Relaxed structures: amorphous SiO2/HfO2 with an oxide layer of 50% Ta and 50% Zr

Each slab has the added oxide between SiO2 below and HfO2 above. Learned potentials melted, quenched and relaxed it. DFT then relaxed only its middle, for up to 12 steps.

A slab (Hf24O114Si24Ta4Zr4), relaxed in r2SCAN:
170
Lattice="10.5 0 0 0 10.5 0 0 0 30" pbc="T T F"
O 0.666 5.363 5.428
O 9.705 2.914 5.51
O 2.442 7.147 5.798
O 10.183 0.298 5.937
O 4.953 0.424 5.869
O 7.594 1.298 5.948
O 0.193 8.203 6.034
O 2.316 9.972 6.035
Si 10.303 4.247 6.244
Si 9.18 1.547 6.287
O 4.221 5.457 6.276
Si 0.956 6.766 6.251
O 5.508 2.968 6.404
O 6.653 5.391 6.542
O 4.506 8.368 6.497
Si 0.749 9.684 6.5
Si 6.073 1.426 6.551
Si 3.874 9.891 6.571
O 9.153 5.271 6.702
Si 3.725 6.947 6.734
Si 5.353 4.503 6.921
Si 7.882 5.614 7.547
O 0.578 3.699 7.565
O 9.308 1.839 7.885
O 0.909 6.389 7.851
O 6.154 0.969 8.116
O 0.769 9.697 8.133
O 3.804 10.355 8.136
O 7.91 7.113 8.197
O 3.369 6.848 8.33
O 5.13 4.514 8.542
Si 10.492 2.656 8.66
O 7.689 4.542 8.768
O 1.204 1.643 9.038
Si 2.011 6.292 9.036
Si 4.909 0.551 9.085
Si 0.938 0.084 9.46
Si 6.331 4.602 9.621
Si 7.688 7.191 9.853
O 4.003 1.546 10.029
O 2.727 5.111 10.017
O 10.337 3.398 10.08
O 5.54 10.075 10.169
O 6.527 6.091 10.294
O 1.189 6.915 10.344
O 9.216 7.04 10.257
O 2.207 10.098 10.33
O 10.132 0.134 10.419
O 6.221 3.282 10.517
O 7.333 8.499 10.708
Si 2.944 0.845 11.075
Si 6.713 9.868 11.24
O 7.791 0.588 11.282
Si 10.374 6.731 11.299
O 1.744 1.809 11.536
Si 0.602 2.942 11.471
Si 2.877 4.857 11.645
Si 9.342 0.649 11.747
O 4.177 3.919 11.92
O 9.725 5.336 11.918
Si 5.691 3.348 12.055
O 1.461 4.166 12.077
O 9.794 2.212 12.21
O 3.635 0.305 12.408
O 0.057 7.69 12.592
O 6.871 4.274 12.662
O 6.052 9.829 12.723
O 5.65 1.938 12.822
O 3.069 6.04 12.777
O 9.59 10.175 12.988
Si 5.015 0.491 13.213
Ta 8.702 4.598 13.35
O 8.081 6.098 14.165
Ta 10.104 8.716 14.162
O 10.269 4.356 14.404
Si 3.421 5.875 14.383
O 4.836 5.087 14.573
O 4.702 0.4 14.769
O 7.778 3.57 14.853
O 8.425 8.694 14.956
O 2.247 5.021 15.125
O 0.815 9.799 15.055
O 3.596 7.249 15.226
O 0.12 7.093 15.343
Hf 6.588 5.308 15.361
Ta 0.505 5.38 15.858
O 9.937 1.92 16.226
O 6.409 7.027 16.426
Zr 0.912 0.713 16.496
O 2.836 1.554 16.493
Zr 8.018 2.584 16.567
Ta 4.525 0.642 16.664
O 6.266 1.538 16.704
Zr 7.688 8.822 16.805
O 5.757 9.444 16.779
O 9.501 4.618 16.895
Hf 4.522 7.819 16.891
O 6.622 4.228 17.017
O 3.214 9.545 16.984
O 9.345 9.972 17.163
O 1.361 5.498 17.684
O 4.497 5.815 18.37
O 1.02 0.498 18.557
O 8.326 2.828 18.619
O 8.288 8.036 18.593
O 4.41 0.599 18.721
O 1.045 3.254 18.841
O 4.316 3.269 18.761
O 4.26 8.304 18.838
Hf 9.754 4.387 18.89
Hf 2.711 4.536 18.873
O 1.01 8.508 18.89
Zr 6.092 4.44 18.952
O 7.929 5.36 19.108
Hf 2.761 9.699 19.081
Hf 9.642 9.686 19.137
O 7.793 0.115 19.361
O 10.079 5.888 20.16
Hf 8.142 1.735 20.324
Hf 1.011 1.843 20.305
Hf 4.309 1.91 20.257
O 2.639 5.918 20.282
Hf 7.903 7 20.306
Hf 4.534 7.058 20.344
Hf 1.016 7.199 20.371
O 6.024 5.715 20.547
O 2.678 0.647 20.558
O 9.917 0.632 20.573
O 6.242 2.795 20.567
O 2.749 3.205 20.756
O 9.75 3.162 20.759
O 6.263 8.214 20.792
O 9.658 8.342 20.806
O 2.78 8.441 20.83
O 4.49 1.959 22.448
O 7.988 1.963 22.448
O 0.996 7.212 22.435
O 4.49 7.21 22.446
O 7.989 7.212 22.439
O 0.987 1.961 22.453
O 0.995 4.486 22.637
O 4.492 4.486 22.638
O 7.993 4.49 22.636
O 0.993 9.741 22.632
O 4.494 9.737 22.645
O 7.991 9.74 22.639
Hf 2.743 3.371 22.932
Hf 6.243 3.373 22.927
Hf 9.741 3.374 22.933
Hf 2.742 8.623 22.924
Hf 6.243 8.624 22.929
Hf 9.742 8.627 22.918
Hf 0.992 0.706 24.033
Hf 4.493 0.709 24.034
Hf 7.992 0.711 24.032
Hf 0.995 5.963 24.021
Hf 4.494 5.957 24.029
Hf 7.994 5.962 24.024
O 2.742 2.003 24.408
O 6.24 2.003 24.403
O 9.736 2.007 24.41
O 2.737 7.255 24.399
O 6.246 7.252 24.401
O 9.744 7.258 24.389
O 9.745 10.063 24.449
O 2.745 4.813 24.453
O 6.244 4.811 24.452
O 9.744 4.817 24.451
O 2.739 10.061 24.452
O 6.245 10.061 24.46

A slab (Hf24O114Si24Ta4Zr4), relaxed in r2SCAN:
170
Lattice="10.5 0 0 0 10.5 0 0 0 30" pbc="T T F"
O 6.724 8.22 5.336
O 9.567 7.525 5.357
O 1.742 6.793 5.813
O 4.538 7.1 5.857
Si 8.147 7.855 6.125
Si 0.199 6.823 6.335
Si 5.357 8.448 6.274
O 7.968 3.675 6.506
O 10.166 5.298 6.585
Si 3.17 6.574 6.585
O 4.016 9.436 6.616
O 6.979 1.038 6.798
O 5.403 3.307 6.786
O 3.407 5.007 6.837
O 8.493 9.266 6.907
O 7.877 6.436 6.97
Si 6.842 2.643 7.134
Si 8.683 5.002 7.191
O 6.141 8.973 7.631
Si 7.304 10.127 7.619
O 0.11 7.643 7.737
Si 4.506 4.257 7.753
O 3.148 7.397 7.99
Si 3.329 9.028 8.065
O 1.824 9.548 8.314
O 6.963 2.756 8.744
O 5.345 5.358 8.666
O 3.683 3.305 8.764
O 8.854 4.557 8.765
Si 0.592 8.653 8.901
O 7.638 0.006 9.145
O 9.391 1.949 9.391
O 4.172 9.455 9.381
O 10.077 9.801 9.385
Si 8.343 3.2 9.535
Si 9.037 0.421 9.808
O 6.16 7.61 9.922
Si 5.37 6.197 10.062
O 1.16 7.904 10.246
Si 3.623 2.768 10.305
O 4.207 1.276 10.436
O 3.914 6.571 10.722
Si 4.399 10.235 10.748
O 2.123 2.702 10.897
O 6.335 5.373 11.073
O 8.206 3.233 11.187
Si 6.538 8.492 11.215
O 5.932 9.979 11.166
O 8.137 8.555 11.342
O 8.78 0.637 11.364
O 4.49 3.635 11.351
Zr 2.481 7.555 11.688
O 3.448 9.507 11.884
Si 8.973 2.066 12.099
O 0.015 2.456 12.272
Si 1.611 2.458 12.426
O 9.874 6.972 12.54
Ta 5.662 4.444 12.621
O 5.846 7.832 12.569
Si 9.1 8.383 12.621
O 2 6.072 12.845
O 2.12 1.082 13.124
O 9.983 9.613 13.069
O 2.138 3.59 13.42
O 6.273 2.964 13.451
O 8.464 1.656 13.572
O 7.096 5.709 13.597
O 4.288 5.13 13.69
O 5.176 0.309 13.899
Si 2.647 5.035 13.905
Si 6.573 7.259 13.89
O 8.056 8.014 13.919
Hf 3.299 10.281 13.959
O 2.454 8.402 14.051
Hf 9.215 6.039 14.175
O 9.548 4.156 14.404
Hf 9.729 0.239 14.745
Zr 6.678 1.336 14.683
O 5.742 7.293 15.245
O 0.312 7.065 15.3
O 2.291 5.259 15.448
Si 1.491 8.264 15.405
O 7.936 10.488 15.428
O 10.433 1.923 15.536
O 0.738 9.691 15.488
Si 9.533 3.227 15.74
O 8.399 6.282 16.02
O 3.501 0.054 16.056
O 2.879 2.617 16.207
O 8.007 2.732 16.153
O 5.435 1.997 16.323
Si 3.892 1.511 16.707
O 2.382 8.155 16.762
O 10.203 4.197 16.914
Zr 6.486 6.561 16.994
Hf 2.184 4.187 17.178
Hf 10.027 6.515 17.202
O 6.42 4.54 17.275
O 7.152 8.448 17.443
O 10.07 8.377 17.74
Ta 6.764 2.783 17.768
O 3.74 4.617 18.134
Zr 3.013 9.544 18.152
O 6.556 0.905 18.341
O 3.763 1.155 18.29
O 0.991 5.706 18.464
O 8.736 5.814 18.622
O 1.313 0.166 18.709
O 1.307 3.052 18.719
O 5.455 6.606 18.672
O 8.395 2.822 18.878
Ta 6.771 9.504 18.885
O 4.87 9.409 18.953
O 8.76 10.261 18.987
Hf 10.095 4.005 19.154
Ta 0.01 9.318 19.311
O 5.709 3.098 19.414
O 1.9 8.329 19.458
Hf 4.858 5.046 19.717
Hf 4.779 1.336 20.212
O 7.285 8.288 20.234
Hf 8.617 1.294 20.337
Hf 1.687 1.693 20.299
Hf 1.438 6.58 20.327
Hf 8.256 6.624 20.413
O 10.128 7.835 20.45
O 10.224 2.578 20.586
O 3.357 2.714 20.558
O 3.155 0.18 20.727
O 3.151 5.599 20.708
O 10.287 0.106 20.837
O 6.722 0.423 20.767
O 6.772 5.324 20.773
O 10.24 5.314 20.761
O 1.469 1.342 22.447
O 4.98 1.343 22.444
O 8.474 1.349 22.444
O 1.477 6.591 22.439
O 4.972 6.594 22.441
O 8.473 6.596 22.438
O 1.475 4.062 22.635
O 4.973 4.064 22.631
O 8.474 4.069 22.639
O 1.472 9.314 22.636
O 4.973 9.316 22.64
O 8.473 9.319 22.635
Hf 3.224 5.18 22.922
Hf 6.723 5.183 22.921
Hf 10.225 5.181 22.922
Hf 3.223 10.428 22.927
Hf 6.723 10.434 22.929
Hf 10.223 10.434 22.928
Hf 1.473 2.595 24.029
Hf 4.974 2.597 24.026
Hf 8.473 2.596 24.03
Hf 1.472 7.842 24.025
Hf 4.972 7.843 24.028
Hf 8.472 7.846 24.023
O 3.225 1.3 24.396
O 6.727 1.302 24.404
O 10.22 1.301 24.405
O 3.223 6.547 24.397
O 10.225 6.55 24.393
O 6.722 6.551 24.396
O 3.224 3.741 24.452
O 6.721 3.745 24.451
O 10.224 3.744 24.453
O 3.22 8.99 24.455
O 6.723 8.992 24.453
O 10.221 8.991 24.452

A slab (Hf24O114Si24Ta4Zr4), relaxed in r2SCAN:
170
Lattice="10.5 0 0 0 10.5 0 0 0 30" pbc="T T F"
O 8.241 4.316 5.437
O 5.349 4.508 5.569
O 0.232 5.026 5.556
O 10.277 2.437 5.958
O 2.716 5.594 5.97
O 0.695 7.567 6.026
Si 9.689 3.949 6.142
O 0.072 10.287 6.205
Si 6.854 4.629 6.251
O 8.18 1.117 6.399
Si 1.188 6.043 6.374
O 2.595 9.152 6.385
Si 3.985 4.705 6.495
O 5.634 1.477 6.618
O 3.477 3.138 6.733
Si 0.996 9.025 6.693
Si 9.772 1.103 6.757
O 6.851 6.189 6.761
O 5.046 8.304 7.198
Si 7.044 1.832 7.313
Si 4.295 1.884 7.431
O 6.988 3.467 7.403
Si 3.743 9.258 7.534
O 3.729 0.395 7.748
O 4.532 5.652 7.745
Si 5.669 6.847 7.701
O 9.613 4.097 7.77
O 0.929 5.877 7.985
O 0.747 9.041 8.304
O 9.845 1.242 8.408
O 7.288 1.22 8.809
O 4.702 2.615 8.815
Si 10.188 5.199 8.808
O 3.22 8.6 8.928
O 8.356 9.136 8.892
O 8.946 6.193 9.092
O 6.398 7.083 9.126
Si 8.631 0.288 9.187
Si 7.989 7.55 9.471
Si 1.755 8.493 9.571
O 3.591 4.857 9.931
Si 3.76 3.232 10.042
O 2.211 2.671 10.097
O 0.039 4.364 10.082
O 1.865 6.989 10.327
O 9.062 0.425 10.736
O 1.548 9.555 10.757
Si 1.042 3.474 10.941
Si 2.744 5.78 11.013
O 8.102 7.783 11.051
O 4.402 3.004 11.548
O 0.079 2.454 11.724
O 1.805 4.66 11.761
Si 9.335 1.441 11.948
O 7.057 5.588 11.994
O 3.901 6.122 12.12
O 7.878 2.175 12.214
Si 2.192 9.516 12.262
Si 7.57 7.104 12.427
O 3.546 8.683 12.419
Hf 5.425 4.777 12.572
O 2.585 0.563 12.66
O 6.316 7.917 13.04
O 1.04 8.712 13.134
O 9.696 0.681 13.335
Zr 3.764 1.93 13.392
O 8.778 7.034 13.486
O 5.991 0.677 13.581
Si 6.997 2.028 13.568
O 5.801 3.099 13.674
Hf 4.493 7.572 13.796
O 2.535 3.146 14.078
O 0.335 5.161 14.123
O 5.311 5.678 14.259
Si 1.376 8.378 14.685
Si 9.509 1.301 14.831
O 8.039 2.043 14.796
O 2.612 7.298 14.828
Si 5.45 0.048 15.002
O 4.576 9.236 14.984
Zr 9.447 6.278 15.164
O 1.912 9.836 15.154
O 0.175 2.293 15.278
Ta 1.126 3.997 15.279
O 7.814 5.204 15.42
O 4.232 1.072 15.479
O 0.228 7.821 15.685
O 9.407 0.079 15.88
O 6.711 10.403 15.953
O 2.569 4.789 16.184
O 4.921 7.122 16.203
Ta 6.319 5.806 16.364
O 8.048 7.809 16.394
O 10.461 4.735 16.657
Ta 2.977 10.201 16.661
O 5.417 4.312 16.799
Hf 3.085 6.565 16.85
Ta 8.15 9.562 16.87
O 1.605 0.603 17.386
O 2.467 8.503 17.391
O 6.885 5.915 18.215
O 4.193 10.272 18.294
O 1.583 6.282 18.402
O 9.645 9.674 18.376
O 7.114 10.077 18.41
O 4.123 5.966 18.532
O 6.802 2.7 18.632
O 9.509 2.74 18.602
O 1.491 2.882 18.622
O 9.544 6.377 18.663
O 4.295 2.669 18.773
Zr 0.271 4.548 18.797
Zr 0.33 7.92 18.796
Hf 0.346 1.226 18.86
Hf 5.539 4.378 18.907
Hf 5.688 1.078 19.032
O 1.894 0.856 20.124
Hf 2.877 2.822 20.146
Hf 2.998 6.306 20.145
Hf 8.073 6.288 20.086
O 1.83 8.206 20.08
Hf 8.191 2.781 20.151
O 7.189 8.029 20.236
Hf 3.255 9.691 20.165
Hf 8.235 9.697 20.187
O 1.79 4.627 20.32
O 7.019 4.537 20.373
O 7.099 0.969 20.494
O 9.655 0.97 20.54
O 9.568 4.5 20.527
O 4.439 0.898 20.643
O 4.307 4.518 20.611
O 4.282 8.012 20.616
O 9.728 8.113 20.553
O 3.227 2.763 22.253
O 8.477 2.757 22.253
O 3.226 6.258 22.253
O 8.476 6.261 22.253
O 3.225 9.757 22.252
O 8.475 9.759 22.254
O 0.507 2.758 22.449
O 0.504 6.254 22.45
O 5.755 6.26 22.448
O 0.502 9.757 22.45
O 5.756 9.759 22.45
O 5.755 2.758 22.451
Hf 4.643 1.008 22.734
Hf 9.892 1.008 22.735
Hf 4.641 4.509 22.736
Hf 9.891 4.506 22.736
Hf 4.641 8.009 22.735
Hf 9.89 8.005 22.735
Hf 1.979 2.757 23.839
Hf 7.229 2.758 23.84
Hf 1.978 6.255 23.839
Hf 7.227 6.259 23.838
Hf 1.977 9.756 23.837
Hf 7.229 9.758 23.84
O 3.275 1.01 24.204
O 8.526 1.011 24.211
O 3.275 4.511 24.211
O 8.523 4.509 24.208
O 3.276 8.008 24.21
O 8.526 8.008 24.211
O 0.834 1.008 24.262
O 6.083 1.008 24.265
O 0.832 4.506 24.266
O 6.082 4.51 24.263
O 0.834 8.006 24.26
O 6.084 8.011 24.262

A slab (Hf24O114Si24Ta4Zr4), relaxed in r2SCAN:
170
Lattice="10.5 0 0 0 10.5 0 0 0 29" pbc="T T F"
O 6.974 1.133 5.045
O 4.211 0.313 5.226
O 9.504 0.503 5.235
O 8.792 3.213 5.235
O 1.548 0.157 5.269
Si 8.408 1.641 5.634
O 10.424 8.464 5.763
Si 5.689 0.572 5.896
Si 2.854 0.858 5.941
O 9.564 5.928 5.883
Si 0.152 10.073 5.929
O 3.076 2.492 6.016
Si 8.686 4.574 6.18
O 7.142 5.053 6.162
O 6.045 9.573 6.39
Si 9.586 7.378 6.66
O 4.683 4.481 6.779
O 8.088 7.968 6.759
O 5.433 1.809 6.932
Si 4.251 2.934 7.078
Si 5.97 5.375 7.226
O 8.391 1.663 7.269
O 5.741 6.997 7.305
Si 6.633 8.383 7.303
O 2.651 0.529 7.552
O 0.504 2.255 7.607
O 0.215 10.229 7.564
O 9.149 4.119 7.674
Si 9.465 2.589 8.07
Si 1.196 0.878 8.185
O 10.138 7.206 8.194
O 3.826 2.789 8.618
O 6.43 4.784 8.661
O 6.766 9.087 8.745
O 4.775 0.518 9.539
O 9.301 1.994 9.586
Si 0.396 7.158 9.599
O 1.913 7.743 9.626
O 4.499 8.376 9.69
O 1.11 0.906 9.833
Si 4.707 2.118 9.841
Si 5.574 9.608 9.758
O 6.268 2.629 9.964
Si 6.856 4.136 10.071
O 0.344 5.602 10.056
O 8.443 4.332 10.344
Si 3.287 7.689 10.518
Si 10.479 1.738 10.705
O 10.05 7.996 10.691
Si 9.949 4.566 10.911
O 3.453 6.112 10.884
O 0.465 3.277 10.956
O 3.92 2.752 11.114
O 6.35 9.864 11.129
O 6.087 4.831 11.33
O 3.282 8.624 11.867
Zr 3.385 4.45 11.972
O 9.961 1.167 12.136
Si 10.384 8.293 12.251
O 9.753 5.036 12.426
O 6.42 7.208 12.445
O 0.945 9.475 12.389
O 2.588 0.798 12.726
Si 6.121 5.671 12.727
Zr 7.114 9.044 12.684
Si 2.48 9.686 12.775
O 8.989 8.649 12.912
O 0.628 7.107 13.029
O 1.829 4.869 13.257
O 4.626 5.343 13.309
Si 0.363 5.588 13.472
O 5.101 0.885 13.567
O 7.993 0.676 13.799
Si 9.589 1.119 13.768
O 7.153 5.1 13.842
O 3.432 3.161 14.021
O 3.105 9.553 14.338
Ta 3.281 1.353 14.466
O 9.914 2.517 14.507
O 6.284 9.262 14.458
O 10.35 10.482 14.661
Ta 6.338 0.857 14.922
O 10.341 5.374 14.949
O 6.621 2.726 15.015
O 2.959 6.814 15.04
Zr 3.262 4.878 15.182
Ta 6.907 4.516 15.624
O 1.974 1.329 15.798
O 4.605 1.227 15.925
O 1.146 8.523 15.864
O 8.905 8.713 15.911
Si 10.317 9.467 15.94
Ta 3.049 8.428 15.969
Hf 10.356 3.716 16.087
Zr 6.982 8.375 16.139
O 5.064 4.938 16.19
O 7.473 6.312 16.29
O 4.928 7.838 16.448
O 1.873 4.578 16.548
O 8.394 3.926 16.579
O 6.53 10.378 16.725
O 0.003 10.131 17.425
O 3.181 9.887 17.472
O 0.166 2.403 17.681
O 2.911 7.402 17.787
Hf 1.56 0.93 17.913
Hf 5.06 1.038 17.935
O 6.466 2.37 17.856
O 10.207 4.942 17.868
Hf 5.02 6.41 18.026
O 3.289 2.063 18.056
O 10.244 7.354 18.134
O 6.884 7.768 18.122
Hf 1.436 6 18.337
Hf 8.476 6.14 18.316
O 3.609 5.098 18.643
O 6.48 5.171 18.573
Hf 10.199 3.402 19.446
Hf 3.189 8.786 19.384
Hf 10.228 8.892 19.413
O 5.105 10.039 19.351
O 8.55 9.963 19.433
Hf 3.126 3.396 19.546
Hf 6.929 3.366 19.484
O 1.519 9.973 19.487
Hf 6.889 9.027 19.634
O 1.386 4.61 19.749
O 8.591 4.683 19.691
O 4.856 7.439 19.821
O 1.459 2.096 19.895
O 1.599 7.41 19.941
O 8.545 2.208 19.959
O 5.002 2.442 19.961
O 8.481 7.429 19.987
O 3.244 3.344 21.598
O 6.755 3.342 21.6
O 10.252 3.344 21.601
O 3.248 8.592 21.593
O 6.756 8.592 21.595
O 10.251 8.592 21.594
O 3.246 0.815 21.792
O 6.752 0.814 21.79
O 10.248 0.816 21.795
O 3.25 6.064 21.793
O 6.748 6.062 21.789
O 10.247 6.063 21.793
Hf 1.498 1.931 22.084
Hf 4.999 1.929 22.077
Hf 8.5 1.933 22.082
Hf 1.498 7.178 22.075
Hf 5 7.179 22.078
Hf 8.499 7.18 22.076
Hf 3.247 4.592 23.184
Hf 6.748 4.595 23.183
Hf 10.248 4.593 23.186
Hf 3.248 9.84 23.179
Hf 6.751 9.843 23.18
Hf 10.248 9.84 23.181
O 4.995 3.297 23.548
O 1.501 8.543 23.549
O 5 8.547 23.548
O 1.498 0.486 23.61
O 4.999 0.488 23.602
O 8.498 0.49 23.609
O 1.5 3.296 23.56
O 8.503 3.298 23.559
O 1.497 5.74 23.607
O 5 5.74 23.61
O 8.495 5.741 23.607
O 8.502 8.546 23.551

A slab (Hf24O114Si24Ta4Zr4), relaxed in r2SCAN:
170
Lattice="10.5 0 0 0 10.5 0 0 0 30" pbc="T T F"
O 3.003 5.303 5.465
O 2.218 7.992 5.499
O 0.328 6.162 5.699
O 0.389 10.054 5.736
O 3.007 0.001 6.028
O 3.948 2.685 6.019
Si 1.937 6.441 6.003
O 8.006 0.011 6.157
O 5.602 4.932 6.246
O 9.13 8.247 6.225
Si 4.059 4.326 6.311
Si 1.809 9.397 6.261
O 8.254 5.712 6.463
Si 9.46 9.825 6.519
Si 9.542 6.713 6.577
Si 3.913 1.186 6.738
O 5.473 0.71 6.894
Si 6.841 5.403 7.243
Si 6.946 0.243 7.4
O 2.064 6.485 7.629
O 3.537 4.511 7.792
O 1.465 8.93 7.824
O 9.767 10.467 8.009
O 6.519 6.773 8.066
O 10.076 6.903 8.103
O 3.166 1.264 8.183
O 7.048 4.171 8.298
O 6.835 9.361 8.27
O 7.665 1.368 8.351
Si 1.074 7.456 8.464
Si 9.141 1.09 9.026
Si 6.793 7.977 9.125
O 10.055 2.446 9.261
Si 3.696 4.503 9.401
Si 3.455 1.445 9.787
O 5.136 5.13 9.823
O 5.333 8.084 9.846
Si 6.569 4.365 9.864
O 3.713 3.009 9.959
O 1.259 7.462 10.062
O 2.546 5.274 10.198
O 4.723 0.557 10.293
O 7.885 7.772 10.285
O 9.38 0.666 10.601
O 6.354 3.035 10.745
O 7.643 5.262 10.685
Si 9.922 2.227 10.872
O 2.399 1.054 10.953
Si 2.131 6.55 11.09
Si 4.949 7.873 11.374
Si 7.631 6.652 11.473
O 3.456 7.389 11.527
O 6.947 0.698 11.57
O 8.713 2.938 11.627
Si 5.379 0.314 11.75
O 0.676 2.734 11.656
Si 7.28 2.278 11.846
O 6.082 6.927 12.099
O 5.297 9.246 12.192
Si 1.799 1.775 12.299
O 1.403 6.12 12.459
O 8.441 6.972 12.791
O 4.895 1.133 13.08
O 2.607 2.899 13.139
O 1.16 0.622 13.202
O 7.058 2.426 13.433
O 0.989 8.466 13.408
O 8.84 9.604 13.424
Zr 7.279 8.367 13.789
Si 1.459 6.993 13.865
Si 6.091 1.379 14.233
Ta 10.488 9.898 14.181
O 2.991 7.115 14.371
O 6.554 10.366 14.636
Si 2.487 3.322 14.706
O 6.119 5.298 14.91
O 3.381 4.63 14.987
O 0.447 6.403 15.019
O 5.518 8.062 15.054
O 10.034 0.992 15.232
Ta 4.516 6.238 15.218
O 1.004 3.427 15.412
O 3.125 2.036 15.452
O 5.886 2.238 15.582
O 7.932 8.025 15.612
O 10.489 8.948 15.823
O 8.665 3.001 16.171
Zr 7.03 4.081 16.352
Zr 9.702 7.174 16.354
Ta 10.382 2.262 16.471
Ta 6.283 9.327 16.501
O 4.946 0.109 16.945
Zr 4.294 2.162 16.933
O 8.339 5.641 16.882
O 4.495 6.479 16.989
O 7.821 10.223 17.004
O 1.266 1.208 17.292
O 5.106 3.95 17.288
O 6.05 8.76 18.33
O 7.277 3.682 18.424
O 9.656 1.709 18.481
O 10.159 6.823 18.47
O 2.865 4.078 18.646
O 10.203 4.177 18.634
O 3.435 1.467 18.706
O 10.15 9.577 18.731
Hf 4.568 5.397 18.77
O 2.859 6.608 18.846
O 3.051 9.426 18.773
Hf 1.406 0.075 18.919
Hf 8.382 0.179 18.876
O 6.501 1.138 18.916
O 6.519 6.184 18.915
Hf 8.403 5.286 18.962
Hf 1.306 5.287 19.191
Hf 4.822 10.441 19.177
O 8.12 9.065 20.135
Hf 6.684 2.714 20.207
Hf 10.042 2.77 20.243
O 4.938 3.805 20.153
Hf 6.496 7.743 20.209
Hf 10.034 8.077 20.207
Hf 3.138 2.762 20.273
Hf 3.011 7.996 20.289
O 1.311 1.352 20.503
O 1.286 9.083 20.541
O 1.323 3.872 20.632
O 8.387 3.918 20.587
O 4.703 6.523 20.649
O 8.412 6.612 20.628
O 4.859 9.028 20.589
O 8.398 1.333 20.692
O 1.149 6.579 20.725
O 4.749 1.304 20.781
O 10.056 7.711 22.349
O 3.05 2.462 22.368
O 6.546 2.463 22.364
O 10.048 2.465 22.365
O 3.05 7.71 22.352
O 6.553 7.714 22.351
O 6.551 5.184 22.544
O 10.052 5.183 22.549
O 3.053 5.181 22.551
O 3.051 10.435 22.556
O 6.55 10.437 22.559
O 10.053 10.437 22.553
Hf 1.301 1.051 22.847
Hf 8.302 1.052 22.848
Hf 1.303 6.298 22.831
Hf 4.802 6.3 22.83
Hf 8.302 6.301 22.829
Hf 4.8 1.052 22.852
Hf 3.052 3.716 23.95
Hf 6.551 3.719 23.945
Hf 10.05 3.717 23.947
Hf 3.051 8.959 23.939
Hf 6.552 8.961 23.941
Hf 10.053 8.96 23.937
O 1.297 2.417 24.322
O 4.803 2.421 24.325
O 8.299 2.423 24.321
O 1.301 7.662 24.307
O 4.805 7.667 24.303
O 8.304 7.668 24.303
O 1.302 4.86 24.365
O 4.803 4.865 24.365
O 8.298 4.866 24.363
O 1.301 10.104 24.369
O 4.798 10.108 24.374
O 8.304 10.109 24.369
